Relaxed structures: GaAs0.5Sb0.5/In0.5Al0.5As on In0.375Al0.625As(001)

Each layer is strained to the substrate's lattice, and an alloy is one quasirandom cell.

A superlattice of the two layers (Al12As38Ga24In12Sb10), relaxed in r2SCAN:
96
Lattice="8.235 0 0 0 8.235 0 0 0 35.531" pbc="T T T"
Ga 8.142 4.107 0.74
Ga 8.213 0.008 0.8
Ga 4.218 4.138 0.812
Ga 4.135 8.22 0.842
As 6.193 0.009 2.231
As 6.205 4.104 2.246
As 2.038 8.234 2.207
Sb 2.038 4.127 2.259
Ga 6.246 6.18 3.599
Ga 2.054 1.948 3.728
Ga 6.186 2.048 3.654
Ga 1.962 6.297 3.703
As 4.145 2.009 5.091
As 8.211 2.023 5.091
As 8.19 6.217 5.105
Sb 4.137 6.204 5.154
Ga 8.23 4.115 6.436
Ga 8.144 0.009 6.544
Ga 4.114 3.983 6.547
Ga 4.224 0.115 6.659
Sb 2.03 0.038 8.101
As 6.221 0.048 8.078
Sb 2.02 4.073 8.093
Sb 6.208 4.085 8.087
Ga 6.182 6.298 9.512
Ga 6.281 1.951 9.629
Ga 2.062 6.173 9.631
Ga 1.937 2.053 9.75
Sb 4.147 2.015 11.167
As 8.187 2.012 11.18
Sb 4.16 6.225 11.17
Sb 8.2 6.206 11.168
Ga 8.122 4.004 12.605
Ga 8.232 0.099 12.731
Ga 4.248 4.114 12.686
Ga 4.114 0.01 12.84
Sb 2.047 4.081 14.097
As 6.207 4.079 14.142
As 6.211 0.033 14.175
As 2.02 0.051 14.193
Ga 6.27 6.166 15.492
Ga 6.173 2.063 15.613
Ga 1.954 6.246 15.555
Ga 2.072 2.007 15.708
As 8.206 2.129 17.028
As 8.214 6.103 16.988
Sb 4.13 6.192 17.009
As 4.157 2.04 17.093
Al 4.134 4.042 18.53
Al 8.216 4.127 18.464
In 8.189 8.222 18.539
Al 4.157 0.073 18.574
As 2.044 4.101 19.832
As 6.188 4.195 19.916
As 2.156 0.019 19.965
As 6.069 8.161 20.089
In 2.08 2.102 21.526
In 6.161 2.11 21.534
In 2.101 6.137 21.489
Al 6.143 6.13 21.47
As 8.126 6.168 22.908
As 4.239 6.056 23.027
As 0.005 2.06 23.083
As 4.119 2.169 23.163
Al 4.152 4.153 24.583
In 8.198 4.167 24.598
In 4.155 8.193 24.575
In 8.194 8.18 24.59
As 2.17 4.237 26.02
As 6.059 4.124 26.137
As 2.061 8.125 26.136
As 6.169 8.234 26.253
In 2.099 2.1 27.556
Al 6.141 2.095 27.566
Al 2.095 6.141 27.554
Al 6.142 6.145 27.563
As 0.002 6.052 28.874
As 8.13 2.178 28.989
As 4.118 6.169 28.996
As 4.23 2.064 29.114
Al 4.149 4.155 30.447
Al 8.2 4.154 30.435
Al 4.143 8.196 30.43
In 8.209 8.197 30.395
As 2.056 4.129 31.756
As 2.153 8.228 31.839
As 6.175 4.241 31.88
As 6.08 8.109 31.923
In 2.089 2.086 33.392
In 6.145 2.057 33.358
In 2.073 6.154 33.423
Al 6.164 6.177 33.423
As 8.217 2.044 34.935
As 4.224 6.176 34.941
As 8.132 6.188 34.908
As 4.135 2.062 35.019
